Relaxed surfaces of KSbNi2Si2Al2O12 (C2)

Miller indices refer to the conventional cell with roughly a = 5.3 Å, b = 9.2 Å, c = 10.1 Å, beta = 100.0°. A slab's termination, or an adsorbate's site, needn't be the most stable one. Unless it was free, the lattice is the bulk crystal's, which may come from another functional.

A (110) slab (16 Al, 8 K, 16 Ni, 96 O, 8 Sb and 16 Si atoms), relaxed in r2SCAN+U with the first 86 atoms held:
160
Lattice="10.1162 0 0 -0.8893 10.7359 0 0 0 33.9699" pbc="T T F"
O 2.246 4.584 12.076
O 1.801 9.952 12.076
K 0.889 1.455 12.382
K 0.445 6.823 12.382
O 9.159 3.673 12.563
O 8.714 9.041 12.563
O 7.059 1.091 13.136
Ni 5.947 2.794 13.14
O 6.614 6.459 13.136
Ni 5.503 8.162 13.14
O 4.791 4.536 13.35
O 4.346 9.904 13.35
Al 3.021 4.34 13.594
Al 2.576 9.708 13.594
O 2.736 2.751 14.191
Al 8.874 3.978 14.233
O 2.292 8.119 14.191
Al 8.429 9.346 14.233
O 7.104 3.871 14.526
O 6.66 9.239 14.526
O 3.009 0.184 14.736
Sb 6.392 0.157 14.686
O 9.775 0.214 14.684
Sb 5.947 5.525 14.686
O 2.564 5.552 14.736
O 9.33 5.582 14.684
O 5.138 1.802 14.9
O 4.693 7.17 14.9
Si 3.446 1.674 15.138
Si 3.001 7.042 15.138
O 9.649 2.803 15.223
O 9.205 8.171 15.223
Si 9.338 1.325 15.754
Si 8.894 6.693 15.754
O 7.646 1.187 15.987
O 7.202 6.555 15.987
Ni 6.392 2.954 16.269
O 5.281 4.676 16.285
Ni 5.947 8.322 16.269
O 4.836 10.044 16.285
O 3.135 1.979 16.679
O 2.69 7.347 16.679
K 1.334 4.218 16.985
K 0.889 9.586 16.985
O -0.068 1.068 17.165
O -0.513 6.436 17.165
Ni 6.837 0.189 17.743
O 7.503 3.853 17.738
Ni 6.392 5.557 17.743
O 7.059 9.221 17.738
O 5.68 1.931 17.953
O 5.235 7.299 17.953
Al 3.91 1.735 18.196
Al 3.466 7.103 18.196
O 3.626 0.146 18.794
Al 9.763 1.373 18.835
O 3.181 5.514 18.794
Al 9.319 6.741 18.835
O 7.994 1.265 19.129
O 7.549 6.633 19.129
O 3.454 2.947 19.339
Sb 6.837 2.919 19.289
O 0.104 2.977 19.286
O -0.341 8.345 19.286
O 3.009 8.315 19.339
Sb 6.392 8.287 19.289
O 5.583 4.565 19.502
O 5.138 9.933 19.502
Si 3.891 4.437 19.74
Si 3.446 9.804 19.74
O 0.422 0.197 19.825
O -0.022 5.565 19.825
Si -0.333 4.087 20.357
Si -0.778 9.455 20.357
O 8.091 3.949 20.59
O 7.646 9.317 20.59
Ni 7.281 0.348 20.872
O 6.17 2.071 20.887
Ni 6.837 5.716 20.872
O 5.725 7.439 20.887
O 3.58 4.741 21.281
O 3.135 10.109 21.281
K 2.223 1.612 21.587
K 1.779 6.98 21.587
O 0.376 3.83 21.768
O -0.068 9.198 21.768
K 8.808 3.806 7.398
O 8.21 1.186 7.913
O 7.813 6.221 7.931
Ni 6.531 0.403 8.285
Ni 5.996 5.789 8.35
O 6.462 3.945 8.586
O 6.045 9.323 8.58
O 4.642 1.776 8.705
O 4.247 7.105 8.702
Al 8.593 1.285 9.602
O 2.116 5.341 9.621
Al 8.163 6.67 9.57
O 1.656 10.71 9.633
Al 3.38 1.437 9.883
Sb 5.699 2.882 9.932
Al 2.965 6.803 9.882
Sb 5.274 8.28 9.929
O 6.847 1.243 10.121
O 9.048 2.892 10.068
O 6.424 6.643 10.121
O 8.623 8.241 10.089
O 2.245 2.699 10.18
O 1.826 8.057 10.178
O 4.36 4.332 10.439
O 3.913 9.702 10.437
O 9.282 0.091 10.642
Si 2.678 4.185 10.57
O 8.841 5.454 10.623
Si 2.229 9.551 10.567
Si 8.523 3.972 11.127
Si 8.091 9.328 11.118
O 4.23 7.173 11.346
O 4.662 1.805 11.358
O 6.82 3.776 11.428
O 6.379 9.149 11.434
Ni 5.974 0.202 11.611
Ni 5.539 5.579 11.603
Ni 7.234 2.965 22.448
Ni 6.804 8.364 22.41
O 5.643 10.163 22.543
O 6.063 4.821 22.575
O 8.675 1.437 22.843
Al 4.269 4.52 22.829
O 8.223 6.811 22.818
Al 3.866 9.87 22.797
O 4.02 2.915 23.384
Al -0.055 4.242 23.402
O 3.51 8.298 23.404
Al -0.504 9.623 23.388
O 8.288 4.138 23.68
O 7.852 9.498 23.669
O 0.909 0.472 23.767
O 0.418 5.848 23.774
O 4.129 0.319 23.879
O 3.678 5.722 23.906
O 6.32 1.84 23.967
O 5.883 7.285 23.982
Si 9.903 1.562 24.118
Sb 7.093 5.609 24.137
Si 9.446 6.967 24.099
Sb 7.529 0.249 24.156
Si 4.656 1.77 24.305
Si 4.165 7.167 24.336
O 0.506 2.946 24.362
O 0.09 8.337 24.358
O 8.881 1.072 25.305
O 8.368 6.591 25.286
O 5.684 10.058 25.504
O 6.099 5.076 25.647
Ni 6 8.243 25.749
O 4.484 1.976 25.898
O 4.217 7.584 25.891
Ni 5.52 3.453 26.133
K 2.852 9.906 26.196

A (130) slab (16 Al, 8 K, 16 Ni, 96 O, 8 Sb and 16 Si atoms, net moment 2 μB), relaxed in r2SCAN+U with the first 54 atoms held:
160
Lattice="10.1162 0 0 2.668 18.4126 0 0 0 26.2944" pbc="T T F"
O 1.675 0.002 11.744
Ni 5.503 3.019 11.715
O 3.009 9.208 11.744
Ni 6.837 12.225 11.715
Sb 5.058 0 11.801
O 2.246 4.068 11.848
Ni 5.947 6.15 11.821
Sb 6.392 9.207 11.801
O 9.775 9.156 11.775
O 3.58 13.274 11.848
Ni 7.281 15.356 11.821
O 11.109 18.362 11.775
O 9.159 5.1 11.882
O 10.493 14.306 11.882
O 8.76 2.626 12.697
O 7.059 7.623 12.677
O 10.094 11.832 12.697
O 8.393 16.829 12.677
O 6.215 1.353 12.766
O 6.757 4.408 12.843
O 7.549 10.559 12.766
O 8.091 13.614 12.843
Al 7.985 1.113 12.967
Si 8.449 4.172 12.975
Al 9.319 10.319 12.967
Si 9.783 13.378 12.975
K 11.006 6.931 13.147
K 12.339 16.137 13.147
Al 2.132 0.48 13.34
Si 2.557 3.561 13.335
Al 3.466 9.686 13.34
Si 3.891 12.768 13.335
O 3.901 0.188 13.452
O 4.249 3.331 13.477
O 4.836 6.183 13.524
O 5.235 9.395 13.452
O 5.583 12.537 13.477
O 6.17 15.39 13.524
O 1.847 2.155 13.616
O 3.181 11.361 13.616
O 2.12 4.651 14.428
Ni 5.947 7.668 14.399
O 3.454 13.857 14.428
Ni 7.281 16.874 14.399
Ni 5.058 1.593 14.505
Sb 5.503 4.649 14.485
O 8.886 4.599 14.458
O 2.69 8.717 14.532
Ni 6.392 10.799 14.505
O 10.22 13.805 14.458
Sb 6.837 13.856 14.485
O 4.024 17.923 14.532
O 8.269 0.543 14.566
O 9.603 9.749 14.566
O 5.166 3.357 8.032
O 6.459 12.658 7.977
O 5.899 5.971 8.072
O 7.24 15.218 8.058
K 2.824 16.623 8.081
O 4.912 0.1 8.217
O 2.817 2.108 8.18
O 6.225 9.338 8.226
Si 3.623 3.442 8.348
O 4.12 11.38 8.29
Si 4.939 12.705 8.371
O 9.844 13.769 8.94
Al 3.504 0.719 8.995
Ni 6.401 1.204 8.976
O 8.512 4.513 8.998
O 2.818 4.599 9.012
Al 4.825 9.942 9.027
Ni 7.746 10.382 8.965
O 4.135 13.919 8.969
O 8.338 0.471 9.069
Ni 6.46 7.546 9.079
O 9.634 9.776 9.12
Sb 7.847 13.761 9.126
Ni 7.816 16.747 9.082
Sb 6.521 4.548 9.162
O 3.46 8.887 9.231
O 4.795 18.05 9.206
O 9.741 7.173 10.014
O 11.079 16.358 9.993
K 9.962 2.4 10.131
O 6.711 2.829 10.121
K 11.506 11.33 10.147
O 8.011 12.072 10.084
Al 8.862 5.72 10.271
O 7.127 6.092 10.328
Si 9.361 8.71 10.281
O 7.655 8.85 10.313
Al 10.177 14.888 10.279
O 8.455 15.298 10.325
Si 10.683 17.903 10.296
O 8.999 18.065 10.314
Si 3.484 8.138 10.649
O 4.208 1.357 10.672
O 4.903 4.666 10.75
Al 3.152 5.059 10.695
O 5.551 10.597 10.701
O 6.213 13.896 10.735
Al 4.474 14.268 10.706
Si 4.836 17.349 10.667
O 5.155 7.854 10.843
O 4.059 15.955 10.775
O 6.485 17.056 10.847
O 2.769 6.726 10.86
O 10.468 16.535 15.258
O 6.661 6.03 15.407
O 8.424 18.36 15.442
O 7.05 9.078 15.459
O 7.555 12.181 15.473
O 8.03 15.155 15.466
Al 8.407 5.812 15.612
Al 9.809 15.01 15.613
Si 10.077 18.047 15.595
O 6.451 3.316 15.674
O 9.133 7.38 15.738
Si 8.731 8.955 15.684
O 4.916 10.738 15.829
O 4.688 7.714 15.886
O 6.037 17.015 15.883
O 3.748 1.77 15.966
K 0.377 2.3 16.018
O 4.306 4.902 15.996
Al 2.543 5.125 16.039
Si 3.064 8.129 15.986
K 11.696 11.518 15.956
Si 4.389 17.328 15.975
O 5.711 14.125 16.093
Al 3.907 14.32 16.052
O 2.187 6.821 16.345
O 3.58 16.013 16.337
O 8.901 9.832 17.019
Sb 3.939 0.214 17.098
O 8.392 4.868 17.086
Ni 5.455 6.281 17.112
Sb 5.402 9.292 17.061
Al 7.931 11.28 17.104
Ni 6.815 15.606 17.138
O 1.919 0.058 17.173
Si 7.106 3.887 17.24
Ni 4.912 12.079 17.208
O 3.436 13.099 17.17
O 10.323 18.385 17.167
Ni 4.143 3.332 17.292
O 3.319 9.161 17.251
O 10.046 14.517 17.277
O 2.261 4.072 17.371
Al 6.739 1.162 17.943
O 6.35 10.89 17.868
O 7.657 2.579 17.998
O 5.844 4.543 17.998
O 6.016 7.873 18.132
O 8.972 12.25 18.109
Si 8.872 13.812 18.052
O 7.311 17.23 18.124
O 5.056 1.504 18.176
K 10.598 5.871 18.419
O 7.567 14.487 18.532

A (15-2) slab (16 Al, 8 K, 16 Ni, 96 O, 8 Sb and 16 Si atoms), relaxed in r2SCAN+U with the first 65 atoms held:
160
Lattice="11.8468 0 0 -5.0715 12.477 0 0 0 29.6218" pbc="T T F"
O 5.557 1.023 12.269
O -0.672 6.688 12.344
Al 2.365 8.531 12.264
K 5.786 10.13 12.31
Si -2.66 11.746 12.368
O 10.366 0.492 12.539
Ni -0.945 8.83 12.609
Si 0.778 5.917 12.833
O 9.521 4.344 12.853
O -1.214 10.973 12.867
O 3.636 2.981 13.038
O 1.899 7.047 13.001
Sb -2.536 6.238 13.151
O 4.777 5.337 13.341
O 7.921 1.584 13.399
O -2.707 8.148 13.36
O 3.166 9.56 13.387
Al 6.001 6.537 13.496
Ni 7.749 3.659 13.624
O -3.553 12.001 13.675
Al 9.41 0.745 13.955
K 0.984 2.345 14.001
O 7.53 5.715 13.96
O 1.301 11.379 14.035
Si 4.385 3.96 14.058
O 0.492 5.183 14.23
Ni 6.1 1.044 14.299
O -0.353 9.036 14.543
Si 2.751 10.608 14.524
O 5.831 3.188 14.558
O 5.609 7.673 14.729
O 3.872 11.738 14.692
Sb -0.563 10.93 14.842
O 6.751 10.028 15.032
O 4.338 0.362 15.051
O 10.211 1.774 15.078
O -1.953 6.275 15.089
Al -3.872 11.229 15.187
Ni -2.124 8.35 15.315
O 3.492 4.215 15.366
Al -0.464 5.436 15.646
O 8.346 3.593 15.726
K 2.958 7.036 15.692
Si 6.358 8.651 15.749
O -2.344 10.406 15.651
O 2.465 9.874 15.921
Ni 8.073 5.735 15.99
O 6.692 1.25 16.234
Si 9.796 2.823 16.215
O 7.804 7.879 16.249
O -0.93 3.952 16.382
O -4.264 12.364 16.42
Sb 6.482 3.144 16.533
O 1.949 2.242 16.723
O 6.311 5.054 16.742
O 0.338 6.465 16.769
O 0.021 10.967 16.78
Al 3.172 3.443 16.878
Ni 4.921 0.565 17.006
O 5.465 8.906 17.057
O 4.701 2.62 17.342
Al 1.509 10.128 17.337
Si 1.556 0.866 17.44
O -1.528 8.284 17.416
K 4.931 11.727 17.383
O 10.117 2.718 7.587
O 4.821 1.096 8.04
O -1.652 6.174 8.055
O 8.206 0.225 8.289
O 5.476 3.785 8.325
Sb -1.227 4.382 8.295
Ni 8.524 2.141 8.558
Ni 1.229 12.41 8.746
O 0.62 3.958 8.809
O 1.781 9.779 8.763
O -1.838 10.003 8.759
K 2.467 0.231 8.885
Al 6.767 4.722 8.899
Si 5.127 2.34 8.979
O 8.333 4.083 8.957
O 0.313 7.654 9.387
O 6.608 1.803 9.645
O 6.377 6.177 9.647
Si 3.019 9.335 9.622
O 4.269 10.271 9.551
Al 3.988 12.001 9.615
Sb -0.129 9.468 9.654
O 10.639 0.147 9.986
O 7.549 8.513 9.981
O 0.079 11.39 10.04
Ni -1.273 6.751 10.091
Al -2.94 9.565 10.097
O 4.134 2.593 10.229
O -1.25 4.7 10.289
Al 0.328 3.885 10.558
O 9.173 2.12 10.744
Si 7.163 7.141 10.696
O 3.171 8.202 10.707
K 3.753 5.409 10.768
O -1.603 8.661 10.823
Ni 8.832 4.201 10.969
Si 10.613 1.259 11.142
O 2.73 12.223 11.051
O -0.016 2.294 11.182
O 8.543 6.304 11.205
O -3.357 10.831 11.235
Sb 7.328 1.606 11.488
O 0.914 9.445 11.641
O 2.789 0.661 11.684
O 7.061 3.51 11.726
O 1.219 4.853 11.688
Al 4.007 1.848 11.801
Ni 0.754 11.425 11.9
O 6.217 7.358 11.982
O 9.513 2.056 17.603
Ni -1.792 10.511 17.679
O 8.698 5.855 17.907
Si -0.041 7.508 17.907
O 2.946 0.023 17.972
O 1.077 8.628 18.017
O 2.784 4.602 18.065
Sb 8.481 7.739 18.197
O 7.086 3.137 18.482
Al 5.176 8.047 18.541
O 3.914 6.928 18.557
O 2.286 11.039 18.613
O 7.901 9.619 18.658
O 5.646 0.586 18.804
Ni 6.758 5.177 18.75
O 0.819 1.186 18.868
Al 8.554 2.266 19.021
O 6.711 7.194 19.01
Ni 5.154 2.718 19.325
Si 3.544 5.459 19.251
O -0.225 6.803 19.331
K 0.607 4.166 19.436
O 4.992 4.663 19.507
O -1.042 10.526 19.475
Si 1.843 12.256 19.567
O 5.291 9.309 19.727
O 8.131 0.786 19.798
O -2.662 7.681 20.025
Si 6.768 9.875 19.999
Al 1.171 0.043 20.09
O 6.637 11.465 20.135
Sb -0.871 12.361 20.109
O 9.363 3.325 20.179
O 3.855 1.721 20.379
O 2.586 5.666 20.48
K 2.08 8.231 20.629
Si 9.094 4.747 20.761
O 7.64 5.347 20.809
Al -1.102 7.151 20.784
Ni 7.461 7.294 20.928
Ni -2.197 9.625 20.879
O 0.915 11.905 20.899
O -2.587 11.915 21.032
O 7.491 9.178 21.275
O -1.539 5.526 21.372
O -0.846 8.535 21.717

A (021) slab (12 Al, 6 K, 12 Ni, 72 O, 6 Sb and 12 Si atoms), relaxed in r2SCAN+U with the first 46 atoms held:
120
Lattice="10.7259 0 0 -4.359 11.0157 0 0 0 28.5125" pbc="T T F"
O 0.169 5.652 12.011
O 5.532 5.652 12.011
O -0.449 10.361 12.046
O 4.914 10.361 12.046
Si 1.005 9.73 12.271
Si 6.368 9.73 12.271
Sb 1.843 6.498 12.461
Sb 7.206 6.498 12.461
Al 2.69 3.274 12.684
Al 8.053 3.274 12.684
O -1.847 7.386 12.823
O 3.516 7.386 12.823
O 4.24 2.571 12.946
O 9.602 2.571 12.946
O 2.701 4.923 13.4
O 8.064 4.923 13.4
O 1.453 2.363 13.459
O 6.816 2.363 13.459
Ni -0.839 5.88 13.781
Ni 4.524 5.88 13.781
O 1.311 9.544 13.834
O 6.674 9.544 13.834
Si -0.001 2.593 14.087
Si 5.362 2.593 14.087
O 0.984 6.786 14.272
O 6.347 6.786 14.272
K -1.678 11.013 14.581
K 3.685 11.013 14.581
O -0.015 4.143 14.819
O 5.348 4.143 14.819
Al 0.995 8.391 15.08
Al 6.358 8.391 15.08
O -0.308 1.512 15.231
O 5.055 1.512 15.231
Ni 1.843 5.167 15.303
Ni 7.206 5.167 15.303
O -1.663 6.195 15.78
O 3.7 6.195 15.78
O -0.554 8.64 15.788
O 4.809 8.64 15.788
O 2.851 3.671 16.241
O 8.214 3.671 16.241
O -3.13 8.379 16.277
O 2.233 8.379 16.277
Si -1.677 7.749 16.502
Si 3.686 7.749 16.502
O -2.132 8.154 7.66
O 3.231 8.154 7.66
Sb -0.828 9.118 8.578
Sb 4.535 9.118 8.578
O 0.995 9.502 8.621
O 6.358 9.502 8.621
O 1.505 4.512 8.764
O 6.868 4.512 8.764
Al 0.067 5.368 8.946
Al 5.43 5.368 8.946
O -1.267 4.36 9.12
O 4.096 4.36 9.12
O 0.114 7.046 9.177
O 5.477 7.046 9.177
Ni 1.942 7.938 9.327
Ni 7.305 7.938 9.327
O -1.33 10.899 9.279
O 4.033 10.899 9.279
Si 2.678 4.533 9.865
Si 8.041 4.533 9.865
K -0.196 1.727 10.276
K 5.167 1.727 10.276
O -1.771 8.632 10.286
O 3.592 8.632 10.286
O 2.679 6.047 10.599
O 8.042 6.047 10.599
Al -1.74 10.318 10.901
Al 3.623 10.318 10.901
O 2.45 3.388 10.96
O 7.813 3.388 10.96
Ni -0.812 7.153 11.116
Ni 4.551 7.153 11.116
O 1.019 8.178 11.579
O 6.382 8.178 11.579
O -3.269 10.69 11.57
O 2.094 10.69 11.57
Sb -0.84 4.499 16.686
Sb 4.523 4.499 16.686
Al 0.079 1.213 16.895
Al 5.442 1.213 16.895
O 1.691 0.678 17.109
O 7.054 0.678 17.109
O 0.83 5.368 17.117
O 6.193 5.368 17.117
O 0.018 2.9 17.571
O 5.381 2.9 17.571
O 4.239 0.334 17.733
O 9.602 0.334 17.733
Ni 1.865 3.696 18.036
Ni 7.228 3.696 18.036
O -1.404 7.524 18.068
O 3.959 7.524 18.068
Si 2.742 0.589 18.381
Si 8.105 0.589 18.381
O -1.713 4.791 18.518
O 3.65 4.791 18.518
O 2.829 2.191 18.953
O 8.192 2.191 18.953
K 1.027 9.389 19.079
K 6.39 9.389 19.079
Ni -0.919 3.072 19.319
Ni 4.444 3.072 19.319
Al -1.805 6.405 19.281
Al 3.558 6.405 19.281
O -2.006 10.54 19.46
O 3.357 10.54 19.46
O 0.751 4.055 19.915
O 6.114 4.055 19.915
Si 0.747 5.606 20.137
Si 6.11 5.606 20.137
O 2.026 6.5 20.082
O 7.389 6.5 20.082
O -0.566 6.369 20.511
O 4.797 6.369 20.511
